Crystal record: Hf2Mn6B (Fm-3m)

Hf2Mn6B was built from Hf2Co6B (Fm-3m; itself a constructed crystal) by replacing Co by Mn.

r2SCAN: meta-GGA DFT (VASP), gave the structure
PBEsol: plane-wave DFT (VASP), relaxed for itself
PET-OMat-S: machine-learned potential, relaxed for itself

Computing times, on virtual CPUs of a shared Intel Xeon server
Method | k-points | One run
r2SCAN (VASP) | 8×8×8 | not given
PBEsol (VASP) | 8×8×8 | not given
PET-OMat-S | n/a | under 1 s on 1 CPU
PBEsol+DMFT (w2dynamics) | 12×12×12 | 6.4 min on 8 CPUs
One run is the wall time to compute the 9-atom cell from scratch, at fixed geometry with those k-points, plus any analysis of its bands, orbitals and charges, which differs between methods. DMFT's k-points and times are for primitive cells, which can have fewer atoms, and one run covers its bands and all the iterations of its loop.

r2SCAN tends to overstate a metal's moments. The formation energy's elemental references include antiferromagnetic fcc Mn. Bulk Hf2Mn6B was computed with parallel spins. At its relaxed geometry under PBEsol, one antiparallel start ends about 120 meV per magnetic atom higher, and no other order was tried. That test may not hold for r2SCAN, which finds much larger moments.

The crystal is cubic (Fm-3m). Its primitive cell in JSON:
{"lattice_angstrom": [[-2.7998, -2.7998, 3.9595], [-2.7998, 2.7998, 3.9595], [-5.5996, 0.0, 0.0]], "species": ["B", "Mn", "Mn", "Mn", "Mn", "Mn", "Mn", "Hf", "Hf"], "fractional": [[0.0, 0.0, 0.0], [0.738, 0.262, 0.262], [0.262, 0.738, 0.738], [0.262, 0.738, 0.262], [0.738, 0.262, 0.738], [0.262, 0.262, 0.738], [0.738, 0.738, 0.262], [0.25, 0.25, 0.25], [0.75, 0.75, 0.75]]}

Formation energy (eV/atom): r2SCAN gives −0.107, PBEsol gives −0.068, PET-OMat-S gives −0.087
Spin moment per atom (μB): r2SCAN gives 1.67, PBEsol gives 1.17
Volume per atom (Å³): r2SCAN gives 13.79, PBEsol gives 12.55, PET-OMat-S gives 13.02
Bulk modulus (GPa): PET-OMat-S gives 135

It has no band gap in r2SCAN, and the states at the Fermi level are mainly Mn d. Dynamical mean-field theory (PBEsol+DMFT in w2dynamics; U = 6 eV and J = 0.76 eV on Mn d) describes the paramagnet at 600 K. Such results depend on U and J. The paramagnet is a metal whose quasiparticles are damped, so its mass enhancement is rough. It has a mass enhancement of 3.8 and unscreened d moments of up to 2.0 μB.

At 0 K, PET-OMat-S finds no imaginary vibration in a supercell of 72 atoms.